Relaxed surfaces of KCuPtS3 (Cmcm)

Miller indices refer to the conventional cell with roughly a = 3.6 Å, b = 13.7 Å, c = 9.3 Å. A slab's termination, or an adsorbate's site, needn't be the most stable one. Unless it was free, the lattice is the bulk crystal's, which may come from another functional.

A (011) slab (12 Cu, 12 K, 12 Pt and 36 S atoms), relaxed in r2SCAN with the first 24 atoms held:
72
Lattice="7.3298 0 0 0 16.852 0 0 0 28.2949" pbc="T T F"
Cu 0 1.754 12.524
Cu 3.665 1.754 12.524
S 0 10.233 12.562
S 3.665 10.233 12.562
S 1.832 7.193 12.941
S 5.497 7.193 12.941
S 0 15.177 13.554
S 3.665 15.177 13.554
Pt 0 8.222 14.147
Pt 3.665 8.222 14.147
K 1.832 12.354 14.089
K 5.497 12.354 14.089
Pt 1.832 16.648 14.147
Pt 5.497 16.648 14.147
K 1.832 4.089 14.206
K 5.497 4.089 14.206
S 0 1.266 14.74
S 3.665 1.266 14.74
S 1.832 9.25 15.354
S 5.497 9.25 15.354
S 0 6.21 15.733
S 3.665 6.21 15.733
Cu 0 14.689 15.771
Cu 3.665 14.689 15.771
S 1.832 5.466 7.808
Cu 0.465 3.863 8.239
Cu 3.2 3.863 8.239
S 5.497 4.436 8.566
S 0.005 1.81 8.972
S 3.66 1.81 8.972
S 1.832 9.85 9.609
S 5.497 9.846 9.605
K 3.67 6.847 9.996
K 7.325 6.847 9.996
Pt 5.497 2.734 10.235
Pt 1.832 2.633 10.277
Pt 0.001 11.239 10.306
Pt 3.664 11.239 10.306
K 3.666 15.241 10.322
K 7.329 15.241 10.322
S 1.832 12.701 10.694
S 5.497 12.701 10.693
S 0.024 3.754 11.44
S 3.641 3.754 11.44
S 1.832 0.638 11.737
S 5.497 0.619 11.729
Cu 1.832 9.191 11.774
Cu 5.497 9.193 11.773
Cu 1.832 7.252 16.521
Cu 5.497 7.25 16.522
S 1.832 15.805 16.557
S 5.497 15.824 16.566
S 0.024 12.689 16.855
S 3.641 12.689 16.855
S 1.832 3.742 17.601
S 5.497 3.742 17.602
K 3.666 1.202 17.972
K 7.329 1.202 17.972
Pt 0.001 5.204 17.989
Pt 3.664 5.204 17.989
Pt 1.832 13.81 18.018
Pt 5.497 13.709 18.06
K 3.67 9.596 18.299
K 7.325 9.596 18.299
S 1.832 6.593 18.686
S 5.497 6.598 18.689
S 0.005 14.633 19.323
S 3.66 14.633 19.323
S 5.497 12.007 19.728
Cu 0.465 12.581 20.056
Cu 3.2 12.581 20.056
S 1.832 10.977 20.487

A (023) slab (8 Cu, 8 K, 8 Pt and 24 S atoms), relaxed in r2SCAN with the first 23 atoms held:
48
Lattice="3.6649 0 0 1.8325 22.7548 0 0 0 29.43" pbc="T T F"
S 3.665 20.045 12.082
S 1.832 2.332 12.19
S 1.832 8.974 12.228
K 1.832 14.256 12.453
Cu 3.665 3.546 12.773
Pt 3.665 10.199 13.235
Cu 3.665 16.851 13.698
K 1.832 6.141 14.018
S 1.832 11.423 14.243
S 1.832 18.065 14.281
S 3.665 0.352 14.389
Pt 1.832 1.903 14.715
S 3.665 3.455 15.041
S 3.665 8.497 15.149
S 3.665 15.138 15.187
K 3.665 20.421 15.412
Cu 1.832 9.711 15.732
Pt 1.832 16.363 16.195
Cu 3.665 0.261 16.657
K 3.665 12.305 16.977
S 1.832 1.475 17.24
S 3.665 17.588 17.202
S 1.832 6.516 17.348
Cu 3.665 4.74 8.04
S 1.832 5.788 8.485
S 3.665 2.935 9.339
K 3.665 8.103 9.796
Pt 1.832 4.169 10.367
S 3.665 12.115 10.719
Cu 1.832 11.041 11.261
K 1.832 22.552 11.262
S 3.665 5.368 11.424
S 3.665 17.065 11.436
Pt 1.832 18.552 11.89
Pt 3.665 8.003 17.556
S 1.832 9.495 17.99
S 1.832 14.645 18.079
S 1.832 21.226 18.068
K 3.665 4.022 18.184
Cu 3.665 15.83 18.681
Pt 3.665 22.458 19.093
K 1.832 18.492 19.932
S 3.665 0.974 20.078
S 3.665 12.813 20.511
Pt 1.832 14.284 20.477
S 3.665 15.817 20.937
S 3.665 20.93 21.026
Cu 1.832 21.982 21.459
